Relaxed structures: R-3m Sb2Te3(0001) on Fm-3m GeTe(111)

2 cells of Sb2Te3(0001) on 2 of GeTe(111), with [1-210] along [10-1]; the film is strained by −1.8% and −1.8% in the plane and +1.9% along its normal. The learned potential PET-MAD placed the film on the substrate, for up to three pairs of terminations. DFT then relaxed up to 6 Å on each side of the interface, with the rest of the substrate held and the rest of the film rigid, and the same atoms of each slab alone.

The strained slab of R-3m Sb2Te3(0001) alone (12 Sb and 18 Te atoms), relaxed in r2SCAN+rVV10:
30
Lattice="4.2036 0 0 0 7.2808 0 0 0 43.2" pbc="T T F"
Te 4.16 2.528 7.288
Te 2.058 6.168 7.29
Sb 2.063 1.317 9.016
Sb 4.165 4.957 9.016
Te 4.162 0.102 11.028
Te 2.059 3.743 11.027
Sb 4.162 2.527 13.032
Sb 2.06 6.167 13.032
Te 2.055 1.314 14.77
Te 4.157 4.954 14.77
Te 4.16 0.1 17.856
Te 2.059 3.74 17.856
Sb 4.162 2.531 19.587
Sb 2.061 6.171 19.587
Te 2.06 1.314 21.6
Te 4.162 4.955 21.6
Sb 4.162 0.1 23.613
Sb 2.06 3.74 23.613
Te 4.157 2.527 25.351
Te 2.055 6.168 25.351
Te 2.059 1.313 28.437
Te 4.16 4.954 28.437
Sb 4.162 0.104 30.169
Sb 2.061 3.744 30.169
Te 4.163 2.526 32.174
Te 2.061 6.166 32.174
Sb 2.065 1.312 34.184
Sb 4.167 4.952 34.184
Te 4.164 0.099 35.911
Te 2.062 3.74 35.911
